Relaxed structures: amorphous In37Si26Sn20Ga17 oxide

A learned potential made each cell by melting and quenching, and DFT then relaxed it at 0 K.

A cell of the glass, with its volume free (Ga6In14O64Si10Sn7), relaxed in r2SCAN+rVV10:
101
Lattice="11.0339 0 0 0 11.0339 0 0 0 11.0339" pbc="T T T"
O 4.512 9.49 0.011
O 5.246 1.42 0.262
O 7.017 8.889 0.418
Si 2.493 6.479 0.629
O 2.497 4.858 0.726
Sn 6.216 10.745 0.651
O 9.504 7.714 0.845
Ga 5.176 3.032 1.057
O 10.699 0.901 1.174
O 1.144 7.196 1.25
O 6.867 6.08 1.269
O 7.957 0.386 1.565
O 3.718 6.946 1.619
Ga 7.823 7.64 1.552
Ga 3.963 8.842 1.626
In 9.49 9.898 1.561
O 2.3 9.537 1.881
O 6.698 3.457 1.967
O 0.228 3.592 1.964
Si 0.057 2.004 2.303
Si 6.977 4.943 2.449
Si 1.206 8.451 2.351
O 4.034 3.197 2.497
Sn 2.133 3.846 2.452
O 5.664 0 2.73
O 1.645 1.732 2.778
O 8.054 8.768 2.926
O 10.925 9.193 2.862
O 8.388 5.057 3.176
O 4.768 8.608 3.248
Ga 7.328 0.764 3.281
O 10.016 1.837 3.501
O 5.796 5.387 3.558
In 3.729 6.85 3.847
O 1.769 7.721 3.755
O 2.558 4.981 4.075
O 10.177 6.519 4.185
In 5.105 3.015 4.342
Ga 4.895 10.174 4.313
O 6.988 2.167 4.413
O 8.631 10.948 4.393
In 2.113 0.718 4.558
Si 8.954 5.594 4.615
Si 9.841 0.909 4.827
O 4.238 1.044 4.827
In 8.089 8.862 4.952
O 7.608 6.593 5.128
O 0.188 0.161 5.211
Si 6.132 5.825 5.186
Sn 0.377 7.699 5.193
O 3.216 9.767 5.188
O 1.199 2.662 5.38
O 6.316 9.788 5.424
O 4.865 6.717 5.554
O 9.135 4.469 5.703
O 6.225 4.369 5.851
O 9.833 8.561 5.947
O 3.798 3.316 6.004
Sn 2.049 4.37 6.1
O 9.547 1.732 6.21
In 7.799 2.996 6.317
O 1.025 6.159 6.296
O 1.279 9.074 6.578
O 2.205 0.531 6.844
Si 2.836 9.851 6.823
Ga 0.482 1.675 6.896
Sn 4.099 1.553 6.958
O 6.24 1.548 7.185
In 6.437 10.445 7.402
O 4.29 10.629 7.436
O 2.966 5.399 7.663
In 10.497 9.617 7.678
O 8.45 9.96 7.687
O 1.329 3.253 7.825
O 3.097 8.601 7.995
In 1.647 6.958 8.236
O 10.981 0.55 8.342
O 9.954 3.683 8.394
O 7.347 3.713 8.507
O 6.112 8.678 8.474
O 4.181 2.465 8.734
O 11.03 7.986 8.903
In 4.108 4.515 9.043
Si 0.413 3.773 9.079
In 6.193 1.995 9.395
Si 8.709 3.569 9.411
O 5.128 6.323 9.393
O 8.257 7.046 9.365
Sn 4.48 8.221 9.41
O 0.648 5.321 9.531
In 7.964 9.093 9.545
O 6.712 11.016 9.701
O 8.592 2.065 10.022
In 6.918 5.684 10.132
Sn 10.302 1.016 10.205
O 0.451 2.656 10.244
In 10.099 6.62 10.246
O 2.781 7.131 10.198
O 5.521 3.983 10.535
O 8.793 4.715 10.547
O 9.648 10.19 10.47

A cell of the glass, with its volume free (Ga7In13O64Si9Sn8), relaxed in r2SCAN+rVV10:
101
Lattice="10.7973 0 0 0 10.7973 0 0 0 10.7973" pbc="T T T"
Ga 4.258 2.62 0.093
Si 9.47 6.443 0.202
Si 2.898 10.623 0.236
O 8.54 1.266 0.33
O 2.91 1.439 0.252
O 1.371 10.089 0.409
O 0.278 6.759 0.479
O 6.542 8.577 0.671
O 3.233 7.125 0.89
O 2.228 4.367 1.103
O 5.767 5.756 1.081
O 4.038 9.971 1.207
Ga 0.819 3.099 1.337
O 9.227 9.575 1.255
In 0.367 8.646 1.4
O 0.169 1.357 1.6
O 8.624 6.437 1.617
O 4.815 2.939 1.891
O 10.057 3.875 2.063
Sn 6.724 7.162 2.125
In 9.078 1.947 2.194
O 6.243 0.806 2.394
Si 3.25 7.415 2.486
O 7.412 3.207 2.55
O 2.123 8.57 2.647
O 4.8 7.822 2.84
Si 6.067 2.342 2.855
In 3.429 4.153 2.926
In 5.25 9.945 2.928
O 1.927 2.754 3.015
Ga 8.783 9.717 3.047
In 8.694 4.874 3.189
O 10.209 8.476 3.285
O 2.771 6.161 3.388
O 7.176 8.825 3.416
O 1.072 0.237 3.74
O 8.751 0.574 3.757
O 7.149 6.16 3.851
Si 1.271 1.786 4.149
O 10.211 5.994 4.34
Ga 1.825 9.517 4.253
O 5.7 2.496 4.417
O 3.71 9.772 4.447
O 4.649 4.899 4.484
O 10.637 2.52 4.607
Si 10.51 7.574 4.636
O 1.182 8.032 5.135
O 8.271 3.69 5.23
Ga 3.246 5.929 5.288
O 2.325 1.85 5.394
In 7.308 7.697 5.391
Sn 6.226 4.108 5.559
O 9.358 8.139 5.619
In 9.057 1.436 5.668
In 10.504 4.394 5.704
O 1.731 4.967 5.717
Si 4.093 9.169 5.926
O 5.75 9.188 5.87
O 3.888 7.526 6.082
O 10.743 0.24 6.337
O 6.595 6.007 6.577
O 8.122 10.766 6.724
O 2.931 9.869 6.841
O 4.058 5.11 6.971
Sn 1.563 1.175 7.072
O 5.198 0.529 7.224
O 0.537 2.992 7.334
O 5.862 3.109 7.261
In 9.841 9.419 7.436
In 2.364 4.16 7.535
O 9.629 5.168 7.458
O 7.849 8.277 7.552
Sn 6.581 9.946 7.656
Si 4.877 1.96 7.842
Sn 4.938 6.631 7.805
O 3.271 2.285 7.861
O 0.646 8.255 8.13
In 8.187 6.366 8.34
O 8.73 2.509 8.418
O 5.368 8.477 8.429
Ga 2.003 9.344 8.446
O 1.299 0.308 8.779
Sn 10.217 3.837 8.904
O 1.265 5.024 9.048
O 3.488 6.918 9.226
O 6.263 5.894 9.252
O 9.534 10.106 9.397
O 5.286 1.859 9.473
O 6.914 10.58 9.552
Sn 7.375 1.876 9.714
O 3.364 9.818 9.653
O 9.194 5.132 10.092
O 8.74 7.582 10.072
O 4.273 4.39 10.214
O 0.352 2.779 10.266
In 10.638 0.719 10.4
Si 5.855 4.902 10.505
Sn 2.378 5.759 10.48
In 4.704 8.411 10.453
Ga 8.173 9.42 10.494
O 6.792 3.613 10.594

A cell of the glass, with its volume free (Ga6In14O64Si10Sn7), relaxed in r2SCAN+rVV10:
101
Lattice="10.7846 0 0 0 10.7846 0 0 0 10.7846" pbc="T T T"
O 5.572 4.94 0.323
Sn 4.062 3.648 0.461
O 10.736 6.952 0.529
In 2.013 10.782 0.499
O 7.924 1.309 0.657
O 2.259 2.696 0.936
O 5.809 9.972 0.861
O 7.926 4.321 1.101
Ga 6.626 8.341 1.196
In 9.461 10.634 1.316
In 10.044 5.019 1.411
O 2.41 7.337 1.441
Ga 6.299 0.87 1.515
O 0.374 0.971 1.484
O 4.927 2.17 1.497
Si 0.816 7.697 1.699
O 0.443 9.244 1.877
O 8.01 9.221 2.203
O 8.791 6.449 2.291
O 6.083 6.979 2.336
O 3.038 4.527 2.437
Ga 7.179 5.495 2.419
O 2.934 10.661 2.439
Si 1.983 3.271 2.469
O 0.44 3.743 2.756
O 0.606 6.816 3.096
O 6.083 0.558 3.263
In 1.054 0.347 3.407
Sn 4.205 1.11 3.478
O 2.374 2.132 3.53
In 2.872 6.351 3.49
O 8.696 0.388 3.619
O 3.954 8.149 3.612
O 6.751 4.185 3.651
Si 8.082 9.693 3.781
O 9.592 4.803 4.136
Sn 9.574 6.844 4.113
O 9.435 8.867 4.331
O 10.647 1.773 4.357
Si 10.503 3.417 4.483
In 5.812 7.438 4.468
O 4.627 2.713 4.583
O 4.623 5.468 4.627
Si 5.45 4.046 4.666
O 7.671 6.427 4.84
O 6.882 9.299 4.806
O 1.313 9.716 4.96
O 4.224 10.636 5.203
Ga 8.939 1.223 5.321
O 1.016 3.955 5.333
Sn 3.153 8.898 5.314
Ga 7.996 4.554 5.395
O 2.228 7.026 5.439
O 9.158 3.055 5.582
O 10.279 7.269 6.022
Ga 10.602 9.206 5.957
O 7.263 1.185 6.072
O 6.288 4.032 6.106
O 4.7 7.855 6.2
Sn 5.948 10.622 6.379
O 9.784 0.005 6.512
O 1.999 1.763 6.717
Si 1.733 3.362 6.658
O 3.17 4.11 6.849
In 3.599 6.156 6.787
O 8.877 5.218 6.931
Si 9.418 6.709 7.304
O 4.867 1.303 7.497
O 2.807 9.728 7.525
In 5.077 3.441 7.778
O 8.29 7.757 7.792
O 5.926 9.235 7.812
O 0.729 3.732 7.917
O 0.344 9.029 7.866
O 5.121 5.569 8.147
Sn 3.029 0.943 8.227
O 2.443 7.183 8.352
Si 1.848 8.723 8.408
In 10.23 0.329 8.509
O 10.305 6.403 8.638
In 6.401 7.16 8.616
In 9.547 4.24 8.676
O 9.065 2.094 9.022
O 7.024 0.41 9.126
O 3.628 2.871 9.337
O 1.245 1.099 9.35
O 7.753 5.272 9.41
In 5.404 9.964 9.637
Si 7.701 1.638 9.811
O 6.682 2.963 9.805
In 1.494 3.323 9.817
In 9.452 7.904 9.871
O 3.667 0.209 9.986
O 1.918 8.889 10.045
O 4.849 7.832 10.095
O 9.701 9.941 10.142
Sn 3.08 7.035 10.339
O 7.459 7.828 10.432
O 10.488 4.003 10.52
Si 7.004 4.425 10.541
O 2.777 5.084 10.458

A cell of the glass, with its volume free (Ga6In14O64Si9Sn8), relaxed in r2SCAN+rVV10:
101
Lattice="10.7884 0 0 0 10.7884 0 0 0 10.7884" pbc="T T T"
O 0.145 4.612 0.095
In 3.806 4.734 0.204
Sn 6.157 0.904 0.37
Ga 0.032 8.832 0.442
O 0.15 7.002 0.714
In 8.39 3.465 0.76
O 6.088 5.175 1.031
O 6.178 9.849 1.096
In 2.477 10.626 1.142
Si 0.701 5.596 1.286
O 9.122 9.131 1.359
O 8.001 1.371 1.558
O 2.254 5.41 1.607
Sn 9.808 0.376 1.655
O 3.951 3.522 1.837
O 0.681 9.961 1.898
O 5.371 1.422 2.259
O 7.012 7.693 2.268
O 3.586 9.333 2.302
O 0.062 1.907 2.39
Ga 5.627 8.997 2.595
O 2.626 1.397 2.711
O 8.45 4.167 2.666
O 0.1 5.148 2.745
Si 4.081 2.285 2.816
In 5.962 5.962 2.924
In 8.717 8.518 3.349
In 7.103 1.102 3.506
Si 1.215 1.853 3.534
O 4.715 7.621 3.545
Si 3.246 8.326 3.538
Si 9.497 4.966 3.582
O 1.982 7.284 3.553
O 8.978 10.707 3.554
In 2.316 5.146 3.766
O 9.12 6.536 3.847
O 6.173 10.093 3.979
O 1.355 3.347 4.184
O 4.312 5.222 4.24
O 4.195 2.576 4.365
O 6.869 5.404 4.696
O 10.481 8.767 4.8
O 0.923 0.972 4.866
O 2.877 9.099 4.927
O 7.064 2.467 5.005
O 9.636 4.587 5.196
O 7.848 8.286 5.274
Sn 1.279 7.915 5.537
In 9.985 10.666 5.463
Ga 6.561 9.566 5.731
Sn 8.308 6.38 5.756
O 1.59 5.953 5.857
O 9.448 1.862 6.036
Sn 5.313 5.147 5.953
O 7.702 0.162 6.176
Si 7.814 1.802 6.246
Ga 3.978 2.252 6.162
In 0.319 3.101 6.183
O 4.695 0.615 6.378
O 5.238 8.512 6.374
O 2.428 3.321 6.699
O 5.263 3.436 6.89
In 3.599 9.79 6.91
O 6.781 6.065 7.137
O 1.589 9.05 7.164
O 4.079 6.081 7.295
O 9.518 7.074 7.27
O 9.744 9.88 7.63
Sn 2.262 5.157 7.691
O 7.57 2.315 7.793
Si 8.972 8.473 8.02
O 7.383 8.673 7.985
O 0.188 4.357 8.057
Sn 5.62 7.496 8.093
O 0.172 1.589 8.204
O 2.762 0.408 8.362
Ga 6.026 3.127 8.642
O 4.1 8.642 8.712
In 0.863 10.371 8.662
O 1.461 6.691 8.781
In 8.941 1.033 9.01
O 4.455 2.321 9.13
O 5.718 4.846 9.319
In 10.232 6.045 9.338
O 2.468 4.112 9.45
Si 3.39 1.259 9.575
Sn 0.717 3.009 9.636
O 9.438 8.079 9.577
Ga 2.781 7.726 9.673
O 7.374 10.74 9.811
O 6.536 7.2 9.957
O 8.288 5.246 10.272
O 1.716 9.149 10.303
O 9.72 2.416 10.396
O 6.761 2.645 10.395
Si 6.687 5.621 10.368
O 10.264 10.606 10.399
O 2.043 1.655 10.492
O 3.916 6.701 10.587
O 4.172 0.368 10.722
In 7.577 8.811 10.76

A cell of the glass, with its volume free (Ga6In14O64Si10Sn7), relaxed in r2SCAN+rVV10:
101
Lattice="10.9978 0 0 0 10.9978 0 0 0 10.9978" pbc="T T T"
O 10.901 5.405 0.041
Sn 1.394 0.825 0.076
O 3.013 1.919 0.2
O 6.27 9.603 0.169
O 8.801 10.552 0.171
O 9.73 8.14 0.387
O 4.597 4.02 0.453
Sn 6.634 3.439 0.686
Sn 9.277 6.264 0.694
O 0.045 2.057 0.754
O 3.753 6.714 0.853
Sn 7.191 0.244 1.055
O 8.247 2.191 1.144
In 4.505 8.697 1.141
Si 3.417 3.099 1.22
O 7.715 5.071 1.186
O 1.292 10.38 1.447
In 10.33 9.726 1.52
O 2.211 4.118 1.599
Si 9.773 2.013 1.732
In 2.529 6.175 2.424
O 9.688 0.623 2.554
O 4.193 2.59 2.56
O 3.803 10.1 2.598
O 10.039 3.352 2.652
O 9.557 6.184 2.666
O 6.517 3.464 2.757
O 1.497 7.976 2.844
O 6.826 10.914 2.915
Ga 0.89 3.697 2.976
O 5.19 7.94 3.126
In 8.343 4.601 3.202
Ga 2.066 9.734 3.157
O 9.643 8.918 3.298
O 4.441 5.124 3.436
O 1.762 2.175 3.496
Si 5.056 3.594 3.499
O 1.066 5.372 3.666
In 10.784 7.253 3.975
In 8.695 10.572 4.133
O 0.851 10.721 4.146
In 5.034 9.79 4.293
O 7.216 5.832 4.548
Sn 5.412 6.596 4.533
Si 1.136 1.223 4.645
O 10.825 2.104 5.02
O 5.339 3.165 5.031
O 2.936 9.203 5.13
O 8.81 3.933 5.187
O 6.864 10.319 5.27
O 8.43 1.391 5.377
O 4.514 0.536 5.55
Si 9.488 2.561 5.742
O 1.257 7.243 5.687
In 6.421 1.287 5.911
O 9.837 6.374 5.855
O 5.75 8.104 5.859
O 9.433 9.626 5.937
O 1.956 1.05 6.043
Ga 8.253 5.511 6.077
O 4.487 5.756 6.171
Si 2.07 8.508 6.292
O 1.512 4.42 6.64
Si 3.408 0.887 6.701
Ga 0.438 5.887 6.712
Sn 5.151 4.023 6.921
In 7.51 9.365 6.955
O 3.703 2.449 7.214
O 6.695 2.858 7.246
O 0.872 9.319 7.175
O 9.828 2.944 7.289
Si 10.33 9.928 7.269
O 10.498 0.522 7.434
O 6.944 5.59 7.384
In 4.951 7.317 7.64
O 2.989 8.059 7.601
O 6.706 0.276 8.024
O 3.536 10.899 7.981
Sn 2.29 3.662 8.239
O 9.29 9.26 8.347
Si 10.482 1.854 8.366
O 0.076 6.106 8.474
O 6.405 8.669 8.546
O 4.157 4.407 8.624
O 0.974 2.316 8.915
In 7.465 1.993 8.996
In 2.047 9.154 9.246
Ga 6.96 5.664 9.255
In 5.214 10.404 9.27
O 9.393 1.783 9.528
O 5.295 6.492 9.56
O 0.751 10.657 9.693
O 7.012 3.917 9.792
O 2.141 5.042 9.818
Si 0.825 6.104 9.895
O 8.196 6.718 9.993
In 8.185 8.835 10.086
O 1.452 7.515 10.294
Ga 3.937 5.52 10.373
O 3.702 9.605 10.414
O 6.188 1.528 10.806

A cell of the glass, with its volume free (Ga7In13O64Si10Sn7), relaxed in r2SCAN+rVV10:
101
Lattice="10.8224 0 0 0 10.8224 0 0 0 10.8224" pbc="T T T"
O 8.687 1.789 0.065
O 6.617 4.008 0.281
O 2.757 0.632 0.482
O 9.649 4.037 0.562
O 8.683 7.33 0.598
O 5.594 1.205 0.744
O 4.483 7.8 0.749
O 8.305 9.979 0.705
O 1.483 4.377 0.843
Si 0.069 5.097 0.793
Ga 1.105 10.514 1.126
In 2.374 2.647 1.171
Si 8.981 8.684 1.407
O 4.46 5.255 1.586
O 10.621 8.901 1.589
O 0.662 1.517 1.683
Ga 9.823 2.298 1.696
O 2.3 6.806 1.806
In 7.226 0.65 1.88
Si 3.897 6.778 1.881
In 4.105 0.176 2.147
Sn 6.142 4.372 2.211
O 10.608 5.905 2.216
Ga 0.819 7.551 2.447
O 2.27 9.858 2.478
O 7.281 5.887 2.625
O 3.863 2.314 2.722
O 8.247 8.498 2.841
O 8.984 1.059 2.872
O 6.995 2.736 2.895
O 5.858 10.218 2.863
O 9.91 3.608 3.114
O 4.424 7.327 3.326
Si 7.783 7.109 3.536
Si 9.962 5.048 3.862
Si 3.897 3.164 4.121
O 2.442 3.888 4.065
O 5.106 4.29 4.058
O 9.214 6.531 4.121
O 0.851 8.181 4.166
Ga 2.176 9.526 4.349
O 3.728 0.018 4.472
In 8.453 2.382 4.463
O 6.686 7.479 4.649
In 5.272 9.173 4.574
O 0.497 5.463 4.742
In 4.99 6.148 4.951
O 9.075 4.311 5.215
Si 1.815 4.701 5.327
O 3.374 8.621 5.522
O 1.165 10.717 5.476
O 4.131 2.585 5.643
O 9.914 1.505 5.733
O 2.9 5.814 5.783
In 10.56 7.493 5.77
O 6.95 1.926 6.033
O 9.563 9.518 5.95
Si 10.487 0.035 6.126
O 6.506 9.718 6.223
In 3.099 0.653 6.359
O 1.481 3.68 6.516
O 6.689 4.869 6.639
O 8.633 7.078 6.583
O 5.009 7.084 6.73
Sn 8.656 5.068 7.034
Ga 6.534 0.482 7.144
Sn 5.716 3.137 7.051
Sn 3.068 7.452 7.177
O 1.153 8.03 7.21
Sn 8.033 8.844 7.295
In 0.14 2.414 7.555
O 10.499 5.734 7.565
O 4.888 1.149 7.747
O 10.691 0.272 7.756
O 9.099 3.281 8.032
O 2.821 10.053 7.968
O 2.296 1.757 8.071
O 4.665 4.444 8.143
O 7.841 10.674 8.231
In 5.817 6.245 8.412
In 2.78 3.777 8.495
O 2.148 5.846 8.5
Si 0.62 5.427 8.835
O 7.071 7.854 8.806
O 9.584 8.646 8.842
In 0.91 9.349 8.816
O 6.659 2.664 8.909
O 4.093 7.472 9.014
O 0.721 3.799 9.115
O 8.028 5.461 9.086
Sn 3.497 0.557 9.379
Ga 8.656 7.203 9.651
In 9.133 0 9.798
Sn 8.291 3.547 9.907
O 3.731 2.691 10.141
O 4.651 9.906 10.067
O 10.819 6.064 10.238
Si 3.822 8.506 10.264
O 0.283 10.694 10.298
Ga 5.56 2.616 10.428
O 2.223 8.788 10.388
